Relaxed surfaces of Na2TiGeO5 (P4/nmm)

Miller indices refer to the conventional cell with roughly a = 6.7 Å, c = 5.2 Å. A slab's termination, or an adsorbate's site, needn't be the most stable one. Unless it was free, the lattice is the bulk crystal's, which may come from another functional.

A (101) slab (6 Ge, 12 Na, 30 O and 6 Ti atoms), relaxed in r2SCAN:
54
Lattice="6.6425 0 0 0 8.3981 0 0 0 27.0132" pbc="T T F"
O 3.189 4.109 7.501
O 0.103 4.145 7.565
Na 2.774 1.879 7.728
Ti 4.983 4.076 8.266
Ge 1.655 4.691 8.306
O 1.69 6.375 8.458
O 4.851 2.281 8.805
Na 0.199 7.601 9.445
O 1.802 0.936 9.507
Na 3.311 7.354 9.5
O 4.947 5.123 9.612
O 1.718 3.826 9.884
O 5.015 0.06 10.535
Ge 4.975 1.802 10.503
Ti 1.697 2.082 10.761
O 6.434 2.456 11.202
O 3.571 2.448 11.315
Na 0.023 4.752 11.331
Na 3.327 4.733 11.416
O 0.266 7.007 11.706
O 3.129 7.01 11.738
Ti 5.022 7.347 12.22
O 1.658 0.98 12.434
Ge 1.689 7.63 12.518
O 5.02 5.473 12.825
O 1.708 4.186 13.443
Na 3.29 2.099 13.547
Na 6.611 2.08 13.466
O 5.029 8.391 13.57
O 1.698 7.104 14.188
Ge 5.01 4.946 14.496
O 4.979 3.199 14.579
Ti 1.701 5.23 14.793
O 3.587 5.57 15.307
O 6.45 5.567 15.275
Na 0.006 7.844 15.598
O 0.249 1.73 15.698
Na 3.345 7.825 15.682
O 3.113 1.722 15.811
Ti 5.019 2.096 16.252
Ge 1.654 2.376 16.51
O 1.694 4.119 16.478
O 5.039 0.352 17.13
O 1.626 7.454 17.401
O 5.123 3.243 17.506
Na 6.632 5.222 17.513
Na 3.52 4.976 17.568
O 1.53 1.898 18.208
O 5.011 6.202 18.555
Ti 1.662 0.103 18.748
Ge 4.977 7.886 18.707
Na 6.095 2.299 19.285
O 3.424 0.034 19.448
O 6.51 0.07 19.513

A (100) slab (4 Ge, 8 Na, 20 O and 4 Ti atoms), relaxed in r2SCAN:
36
Lattice="5.1386 0 0 0 6.6425 0 0 0 28.105" pbc="T T F"
O 3.993 1.739 7.518
Na 2.812 3.515 7.486
O 0.855 0.078 8.846
Ge 5.08 1.651 8.792
O 0.959 3.216 8.795
O 3.75 4.851 9.324
Ti 0.31 4.963 9.322
O 4.323 1.686 10.42
Na 2.662 0.002 10.465
Na 2.571 3.243 10.693
O 1.02 4.96 11.051
Ti 4.806 1.659 12.299
O 4.127 6.421 12.33
O 1.373 1.669 12.357
O 4.117 3.534 12.382
Ge 5.096 4.975 12.473
O 0.965 4.968 13.886
Na 2.543 0.015 13.995
Na 2.596 3.336 14.11
O 4.174 1.646 14.219
Ge 0.042 1.654 15.632
O 1.022 0.212 15.723
O 3.765 4.99 15.748
O 1.012 3.1 15.775
Ti 0.333 4.98 15.806
O 4.118 1.639 17.054
Na 2.568 6.564 17.412
Na 2.476 3.323 17.64
O 0.816 5.007 17.685
O 1.389 1.53 18.781
Ti 4.829 1.642 18.783
O 4.284 3.399 19.259
Ge 0.059 4.972 19.313
O 4.18 6.537 19.31
Na 2.327 0.193 20.619
O 1.145 5.06 20.587

A (201) slab (12 Ge, 24 Na, 60 O and 12 Ti atoms), relaxed in r2SCAN:
108
Lattice="6.6425 0 0 0 12.237 0 0 0 32.2665" pbc="T T F"
O 4.982 1.982 8.34
O 0.129 8.851 8.47
O 3.192 8.851 8.47
O 1.661 11.325 8.563
O 1.661 2.136 8.675
Na 0.036 0.573 8.812
Na 3.285 0.573 8.812
Ge 1.661 9.701 8.986
O 3.424 4.424 9.083
O 6.54 4.424 9.083
Ti 4.982 9.184 9.112
Ge 4.982 3.425 9.214
Na 0.114 6.664 9.302
Na 3.207 6.664 9.302
Ti 1.661 3.631 9.365
O 4.982 10.619 9.99
O 4.982 7.67 10.25
O 1.661 9.487 10.766
O 4.982 3.176 10.954
O 1.661 6.635 11.096
O 1.661 3.326 11.238
O 0.151 0.959 11.335
O 3.17 0.959 11.335
Na 3.331 10.886 11.785
Na 6.633 10.886 11.785
Ge 1.661 1.663 11.905
Na 3.399 4.628 11.895
Na 6.565 4.628 11.895
Ti 4.982 1.506 11.995
Ge 4.982 7.758 12.034
Ti 1.661 8.068 12.069
O 3.533 8.622 12.461
O 6.431 8.622 12.461
O 4.982 6.119 12.595
O 4.982 11.95 12.966
O 4.982 2.458 13.385
O 1.661 1.674 13.656
O 1.661 7.522 13.992
O 1.661 10.918 13.986
O 0.215 5.047 14.139
O 3.106 5.047 14.139
Ti 4.982 5.56 14.553
Ge 1.661 5.898 14.653
Na 0.06 9.1 14.701
Na 3.261 9.1 14.701
Ge 4.982 12.053 14.71
Ti 1.661 0.107 14.934
Na 0.036 2.855 14.881
Na 3.285 2.855 14.881
O 3.532 0.615 15.302
O 6.432 0.615 15.302
O 4.982 7.011 15.442
O 4.982 10.436 15.402
O 4.982 4.107 15.865
O 1.661 5.944 16.402
O 1.661 3.04 16.824
O 1.661 11.852 16.864
O 0.211 9.436 16.965
O 3.11 9.436 16.965
Ti 4.982 9.945 17.332
Na 3.357 7.197 17.385
Na 6.606 7.197 17.385
Na 3.381 0.951 17.565
Na 6.583 0.951 17.565
Ge 4.982 4.154 17.614
Ge 1.661 10.235 17.557
Ti 1.661 4.492 17.713
O 3.536 5.004 18.127
O 6.427 5.004 18.127
O 4.982 2.53 18.274
O 4.982 11.37 18.28
O 4.982 8.378 18.611
O 1.661 7.593 18.881
O 1.661 10.338 19.3
O 1.661 3.932 19.671
O 0.211 1.429 19.806
O 3.11 1.429 19.806
Ti 4.982 1.983 20.198
Ge 1.661 2.293 20.232
Ti 1.661 8.545 20.272
Na 0.077 5.423 20.371
Na 3.244 5.423 20.371
Ge 4.982 8.388 20.362
Na 0.01 11.402 20.482
Na 3.311 11.402 20.482
O 3.473 9.092 20.931
O 6.491 9.092 20.931
O 4.982 6.725 21.029
O 4.982 3.416 21.171
O 1.661 6.875 21.313
O 4.982 0.564 21.5
O 1.661 2.381 22.017
O 1.661 11.669 22.276
Ti 4.982 6.42 22.901
Na 3.435 3.387 22.965
Na 6.529 3.387 22.965
Ge 1.661 6.626 23.053
Ti 1.661 0.867 23.155
O 0.103 5.627 23.183
O 3.218 5.627 23.183
Ge 4.982 0.35 23.281
Na 3.358 9.478 23.455
Na 6.606 9.478 23.455
O 4.982 7.915 23.591
O 4.982 10.963 23.703
O 3.45 1.201 23.797
O 6.514 1.201 23.797
O 1.661 8.069 23.926

A (211) slab (8 Ge, 16 Na, 40 O and 8 Ti atoms), relaxed in r2SCAN with the first 26 atoms held:
72
Lattice="8.3981 0 0 2.1097 10.4977 0 0 0 25.1538" pbc="T T F"
Ge 6.567 0.782 10.648
O 8.316 0.847 10.701
Ti 3.194 6.26 10.835
Na 6.309 4.193 11.291
Na 3.165 9.442 11.291
Ti 1.025 2.126 11.747
O 4.301 7.539 11.881
Ge 6.05 7.604 11.934
O 2.903 2.634 12.162
O 5.953 0.489 12.261
O 6.664 6.082 12.543
Na 3.682 0.518 12.577
O 8.38 3.171 12.6
O 2.809 5.452 12.611
Na 8.936 5.767 12.577
O 9.492 8.362 12.554
O 1.41 0.547 12.892
O 6.571 8.899 12.992
Ge 3.423 3.929 13.22
O 5.172 3.994 13.273
Ti 8.448 9.407 13.407
Na 6.309 2.091 13.863
Na 3.165 7.34 13.863
Ti 6.279 5.274 14.319
O 7.445 0.189 14.453
Ge 0.796 0.254 14.506
Na 1.24 2.094 7.229
O 7.444 2.011 7.345
Na 9.486 10.389 7.391
O 3.259 10.17 7.481
O 5.194 3.777 7.614
O 1.8 4.268 7.79
O 5.561 8.402 7.929
Na 5.488 5.92 8.219
Ti 6.564 3.094 8.374
Ge 3.952 9.078 8.536
Na 3.565 3.316 9.127
O 7.535 4.593 9.135
Ge 0.907 4.471 9.212
Ti 6.483 9.191 9.307
O 8.176 10.001 9.42
O 3.027 7.946 9.48
O 5.014 9.998 9.903
O 5.844 2.226 9.996
O 1.33 2.999 10.121
O 4.338 5.246 10.149
Na 9.149 7.944 10.161
O 1.411 5.839 10.284
O 6.81 7.75 10.342
O 2.7 3.839 14.838
O 8.069 5.734 14.888
O 5.123 6.326 14.928
Na 8.699 3.577 15.129
O 8.134 8.579 15.079
O 3.642 9.291 15.142
O 4.477 1.559 15.266
O 1.349 1.543 15.625
Na 5.855 8.371 15.638
O 6.402 3.696 15.653
Ti 2.999 2.348 15.852
Ge 8.584 7.086 15.942
O 1.951 6.972 15.993
Na 3.715 5.5 16.588
Ge 5.535 2.556 16.654
Ti 3.032 8.39 16.792
O 3.905 3.194 17.224
Na 8.569 9.864 17.282
O 7.765 7.311 17.41
O 4.427 7.566 17.497
O 6.275 1.508 17.692
O 2.202 9.393 17.847
Na 6.13 7.139 18.731
